Relaxed structures: P2/c GdTaO4(001) on I-4 Cu2ZnSnS4(001)

2 cells of GdTaO4(001) on 2 of Cu2ZnSnS4(001), with [1-10] along [110]; the film is strained by +5.0% and −1.2% in the plane and −1.2% along its normal. The learned potential PET-MAD placed the film on the substrate, for up to three pairs of terminations. DFT then relaxed up to 6 Å on each side of the interface, with the rest of the substrate held and the rest of the film rigid, and the same atoms of each slab alone.

The interface (20 Cu, 14 Gd, 56 O, 40 S, 10 Sn, 14 Ta and 10 Zn atoms), relaxed in r2SCAN+rVV10:
164
Lattice="5.3958 5.3958 0 -5.3958 5.3958 0 0 0 57.6" pbc="T T F"
Cu 2.668 2.717 6.51
Zn 0.033 10.752 6.682
S -1.291 3.991 7.07
S 1.276 6.786 7.065
S 1.306 1.464 7.465
S -1.312 9.31 7.461
Sn 2.458 5.595 8.647
Cu -0.228 2.874 8.682
Sn -2.445 5.202 8.657
Cu 0.237 7.917 8.679
S 1.303 9.428 10.049
S -1.304 1.371 10.053
S 1.247 4.002 10.051
S -1.238 6.794 10.057
Zn 2.698 2.699 11.331
Cu 5.391 5.397 11.342
Zn -2.701 2.701 11.359
Cu 0.001 5.392 11.374
S -1.393 4.125 12.65
S 4.003 4.125 12.65
S -4.003 6.666 12.65
S 1.393 6.666 12.65
Sn 0 2.698 14.042
Cu -2.698 5.396 14.042
Cu 2.698 5.396 14.042
Sn 0 8.094 14.042
S -3.968 4.091 15.434
S 1.427 4.091 15.434
S -1.427 6.701 15.434
S 3.968 6.701 15.434
Zn 0 0 16.734
Cu -2.698 2.698 16.734
Cu 2.698 2.698 16.734
Zn 0 5.396 16.734
S 1.305 1.427 18.034
S -1.305 3.968 18.034
S 1.305 6.823 18.034
S -1.305 9.364 18.034
Cu 0 2.698 19.427
Sn -2.698 5.396 19.427
Sn 2.698 5.396 19.427
Cu 0 8.094 19.427
S -1.27 1.393 20.819
S 1.27 4.003 20.819
S -1.27 6.789 20.819
S 1.27 9.399 20.819
Cu 0 0 22.119
Zn -2.698 2.698 22.119
Zn 2.698 2.698 22.119
Cu 0 5.396 22.119
S -1.393 4.125 23.419
S 4.003 4.125 23.419
S -4.003 6.666 23.419
S 1.393 6.666 23.419
Sn 0 2.698 24.811
Cu -2.698 5.396 24.811
Cu 2.698 5.396 24.811
Sn 0 8.094 24.811
S -3.968 4.091 26.203
S 1.427 4.091 26.203
S -1.427 6.701 26.203
S 3.968 6.701 26.203
Zn 0.005 0.008 27.503
Cu 2.701 2.702 27.483
Zn -0.002 5.39 27.516
Cu 2.687 8.084 27.52
S 1.263 1.498 28.787
S -1.291 3.935 28.832
S 1.285 6.833 28.846
S -1.261 9.314 28.775
Sn 2.699 5.318 30.138
Sn -2.704 5.46 30.122
Cu 0.043 2.767 30.309
Cu -0.03 8.077 30.28
S -4.202 4.236 31.546
S 4.144 6.59 31.611
S 1.641 3.822 31.699
S -1.394 6.753 31.681
Cu -0.102 5.041 31.912
Zn 2.642 8.115 32.302
O -1.345 3.765 33.394
O -0.972 8.986 33.513
O 1.46 7.168 33.632
O 1.008 1.757 33.717
Gd 2.964 5.254 34.252
Gd -2.715 5.752 34.347
Ta -0.119 2.936 34.557
Ta 0.21 8.175 34.628
O 1.113 4.297 35.122
O -4.206 4.319 35.202
O -0.955 6.862 35.546
O -1.063 1.491 35.555
O -1.407 3.991 35.984
O 3.975 4.007 35.979
O -3.523 6.907 36.266
O 1.685 7.063 36.284
Ta -2.321 2.671 37.082
Gd 0.197 5.347 37.058
Gd -5.189 5.357 37.069
Ta -2.274 8.075 37.096
O 1.913 3.886 37.842
O -3.467 3.933 37.865
O -1.544 6.677 38.309
O 3.819 6.666 38.288
O -0.89 3.668 38.493
O -0.888 9.073 38.481
O 1.006 1.051 38.938
O 1.006 6.447 38.938
Ta -0.158 2.302 39.704
Gd -2.648 5.058 39.718
Gd 2.748 5.058 39.718
Ta -0.158 7.698 39.704
O 1.05 3.554 40.454
O 1.05 8.95 40.454
O -0.903 0.946 40.973
O -1.524 3.376 41.047
O -0.903 6.341 40.973
O -1.525 8.772 41.047
O -3.481 6.164 41.563
O 1.915 6.164 41.563
Gd 0.217 4.655 42.3
Ta -2.27 7.413 42.314
Ta 3.126 7.413 42.314
Gd 0.217 10.051 42.3
O 1.962 3.272 43.078
O 1.962 8.668 43.078
O -0.841 3.023 43.642
O -1.588 6.048 43.605
O 3.808 6.048 43.605
O -0.841 8.419 43.642
O -4.39 5.797 44.163
O 1.006 5.797 44.163
Ta -0.158 1.652 44.928
Gd -2.648 4.408 44.943
Gd 2.748 4.408 44.943
Ta -0.158 7.048 44.928
O 1.05 2.905 45.678
O 1.05 8.301 45.678
O -0.929 5.666 46.131
O 4.467 5.666 46.131
O -1.516 2.689 46.319
O -1.516 8.084 46.319
O -3.528 5.506 46.757
O 1.868 5.506 46.757
Gd 0.198 4 47.526
Ta -2.288 6.689 47.531
Ta 3.108 6.689 47.531
Gd 0.197 9.395 47.526
O 1.875 2.53 48.294
O 1.875 7.926 48.294
O -1.481 5.279 48.609
O 3.915 5.279 48.609
O -1.007 2.392 49.05
O -1.007 7.788 49.05
O -4.282 5.037 49.417
O 1.113 5.037 49.417
Ta -0.023 1.016 50.117
Gd -2.648 3.752 50.06
Gd 2.748 3.752 50.06
Ta -0.023 6.412 50.117
O 1.157 2.179 50.942
O 1.156 7.575 50.942
O -1.182 5.51 51.2
O 4.214 5.509 51.2

The strained slab of P2/c GdTaO4(001) alone (14 Gd, 56 O and 14 Ta atoms), relaxed in r2SCAN+rVV10:
84
Lattice="5.3958 5.3958 0 -5.3958 5.3958 0 0 0 32" pbc="T T F"
O -1.113 3.766 7.076
O -1.111 9.154 7.075
O 1.206 1.734 7.351
O 1.21 7.127 7.351
Ta 0.038 2.906 8.185
Gd -2.58 5.594 8.181
Gd 2.816 5.593 8.183
Ta 0.041 8.299 8.185
O -4.205 4.282 8.854
O 1.19 4.282 8.855
O -0.92 1.519 9.266
O -0.919 6.913 9.267
O -1.394 4.02 9.665
O 4.003 4.02 9.665
O -3.435 6.803 9.999
O 1.96 6.804 9.999
Ta -2.198 2.635 10.778
Gd -5.134 5.303 10.758
Gd 0.261 5.303 10.759
Ta -2.197 8.031 10.778
O -3.428 3.82 11.537
O 1.969 3.82 11.537
O -1.473 6.622 12.008
O 3.923 6.622 12.007
O -0.825 3.614 12.166
O -0.825 9.01 12.166
O -4.32 6.379 12.626
O 1.076 6.379 12.626
Ta -0.088 2.234 13.392
Gd -2.578 4.99 13.406
Gd 2.818 4.99 13.406
Ta -0.088 7.63 13.392
O 1.12 3.487 14.142
O 1.12 8.883 14.142
O -0.833 0.878 14.661
O -1.455 3.309 14.735
O -0.833 6.274 14.661
O -1.455 8.705 14.735
O -3.411 6.096 15.251
O 1.985 6.096 15.251
Gd 0.287 4.588 15.988
Ta -2.2 7.346 16.002
Ta 3.196 7.346 16.002
Gd 0.287 9.983 15.988
O 2.032 3.204 16.766
O 2.032 8.6 16.766
O -0.771 2.956 17.33
O -1.519 5.98 17.293
O 3.877 5.98 17.293
O -0.771 8.352 17.33
O -4.32 5.73 17.851
O 1.076 5.73 17.851
Ta -0.088 1.585 18.616
Gd -2.578 4.341 18.631
Gd 2.818 4.341 18.631
Ta -0.088 6.981 18.616
O 1.12 2.837 19.366
O 1.12 8.233 19.366
O -0.859 5.599 19.819
O 4.536 5.599 19.819
O -1.447 2.621 20.007
O -1.446 8.017 20.007
O -3.458 5.438 20.444
O 1.937 5.438 20.444
Gd 0.267 3.932 21.213
Ta -2.218 6.622 21.219
Ta 3.178 6.622 21.219
Gd 0.267 9.328 21.213
O 1.945 2.463 21.982
O 1.945 7.858 21.982
O -1.411 5.211 22.297
O 3.985 5.211 22.297
O -0.937 2.325 22.738
O -0.937 7.72 22.738
O -4.213 4.969 23.105
O 1.183 4.969 23.105
Gd -2.578 3.685 23.747
Gd 2.817 3.685 23.747
Ta 0.047 0.948 23.805
Ta 0.047 6.344 23.805
O 1.226 2.112 24.63
O 1.226 7.508 24.63
O -1.112 5.442 24.889
O 4.284 5.442 24.889

The interface (20 Cu, 14 Gd, 56 O, 40 S, 10 Sn, 14 Ta and 10 Zn atoms), relaxed in r2SCAN+rVV10:
164
Lattice="5.3958 5.3958 0 -5.3958 5.3958 0 0 0 60.48" pbc="T T F"
Sn -2.011 4.812 7.912
Cu -0.123 2.827 8.831
S 1.45 4.235 9.03
S 3.944 6.588 9.031
S -4.053 4.078 9.132
S -1.204 6.821 9.113
Zn 2.673 2.724 10.203
Cu 0.039 0.102 10.303
Zn 2.616 7.963 10.287
Cu -0.026 5.345 10.364
S 4.023 4.155 11.648
S -1.45 4.073 11.718
S 1.371 6.588 11.737
S -3.949 6.685 11.702
Sn 0.007 2.693 13.044
Sn -0.009 8.102 13.028
Cu -2.689 5.389 13.086
Cu 2.738 5.356 13.08
S -3.968 4.091 14.478
S 1.427 4.091 14.478
S -1.427 6.701 14.478
S 3.968 6.701 14.478
Zn 0 0 15.778
Cu -2.698 2.698 15.778
Cu 2.698 2.698 15.778
Zn 0 5.396 15.778
S 1.305 1.427 17.078
S -1.305 3.968 17.078
S 1.305 6.823 17.078
S -1.305 9.364 17.078
Cu 0 2.698 18.47
Sn -2.698 5.396 18.47
Sn 2.698 5.396 18.47
Cu 0 8.094 18.47
S -1.27 1.393 19.863
S 1.27 4.003 19.863
S -1.27 6.789 19.863
S 1.27 9.399 19.863
Cu 0 0 21.163
Zn -2.698 2.698 21.163
Zn 2.698 2.698 21.163
Cu 0 5.396 21.163
S -1.393 4.125 22.462
S 4.003 4.125 22.462
S -4.003 6.666 22.462
S 1.393 6.666 22.462
Sn 0 2.698 23.855
Cu -2.698 5.396 23.855
Cu 2.698 5.396 23.855
Sn 0 8.094 23.855
S -3.968 4.091 25.247
S 1.427 4.091 25.247
S -1.427 6.701 25.247
S 3.968 6.701 25.247
Zn 0 0 26.547
Cu -2.698 2.698 26.547
Cu 2.698 2.698 26.547
Zn 0 5.396 26.547
S 1.305 1.427 27.847
S -1.305 3.968 27.847
S 1.305 6.823 27.847
S -1.305 9.364 27.847
Sn 2.702 5.39 29.207
Cu 0.015 8.111 29.164
Cu 0.007 2.692 29.278
Sn -2.704 5.412 29.295
S -1.168 6.852 30.598
S 1.154 9.391 30.616
S -1.297 1.323 30.654
S 1.357 4.016 30.662
Cu 0.276 5.641 31.924
Zn 2.369 7.8 31.865
Zn -2.315 8.381 31.949
Cu -0.324 10.454 32.03
S -1.534 4.171 32.593
S -3.792 6.72 32.863
S 1.279 6.826 33.539
Sn -0.068 2.727 33.677
S 3.939 4.134 33.815
Cu -3.004 4.98 33.973
O -1.042 1.499 34.901
O -1.462 6.116 34.941
O 0.76 3.873 35.128
O -4.171 4.272 35.312
Ta 5.132 5.28 35.829
Gd -2.668 7.879 35.901
Gd 2.487 7.857 35.88
Ta -0.261 5.283 36.014
O 0.966 1.152 36.599
O 0.959 6.496 36.736
O -1.008 9.251 37.008
O -1.111 3.882 37.102
O 3.779 6.26 37.302
O -1.583 6.335 37.434
O 1.811 3.702 37.714
O -3.6 3.631 37.847
Gd 0.091 2.185 38.48
Ta 3.015 4.923 38.519
Ta -2.399 4.891 38.555
Gd 0.065 7.606 38.567
O -3.601 6.134 39.287
O 1.814 6.111 39.303
O -1.66 3.52 39.798
O -1.656 8.916 39.759
O -1.003 5.91 39.927
O 4.414 5.906 39.88
O 0.897 3.285 40.382
O 0.897 8.681 40.382
Ta -0.267 4.536 41.148
Ta -0.267 9.932 41.148
Gd -2.757 7.292 41.162
Gd 2.639 7.292 41.162
O -4.455 5.788 41.898
O 0.941 5.788 41.898
O -1.012 3.18 42.418
O -1.012 8.575 42.418
O -1.634 5.61 42.492
O 3.762 5.61 42.492
O 1.806 3.002 43.007
O 1.806 8.398 43.007
Gd 0.108 1.493 43.745
Gd 0.108 6.889 43.745
Ta -2.379 4.251 43.758
Ta 3.017 4.251 43.758
O -3.542 5.506 44.522
O 1.853 5.506 44.522
O -1.698 2.886 45.049
O -1.697 8.281 45.049
O -0.95 5.257 45.086
O 4.445 5.257 45.086
O 0.897 2.635 45.607
O 0.897 8.031 45.607
Ta -0.267 3.886 46.373
Gd -2.757 6.642 46.387
Gd 2.639 6.642 46.387
Ta -0.267 9.282 46.373
O -4.455 5.139 47.123
O 0.941 5.139 47.123
O -1.038 2.504 47.575
O -1.038 7.9 47.575
O -1.626 4.922 47.763
O 3.77 4.922 47.763
O 1.758 2.344 48.201
O 1.758 7.74 48.201
Gd 0.088 0.838 48.97
Ta -2.397 3.527 48.976
Ta 2.999 3.527 48.976
Gd 0.088 6.233 48.97
O -3.63 4.764 49.738
O 1.766 4.764 49.738
O -1.59 2.117 50.054
O -1.59 7.513 50.054
O -1.116 4.626 50.495
O 4.28 4.626 50.495
O 1.004 1.875 50.861
O 1.004 7.271 50.861
Gd -2.757 5.986 51.504
Gd 2.638 5.986 51.504
Ta -0.132 3.25 51.562
Ta -0.132 8.645 51.562
O -4.348 4.413 52.387
O 1.047 4.413 52.387
O -1.291 2.348 52.645
O -1.291 7.743 52.645
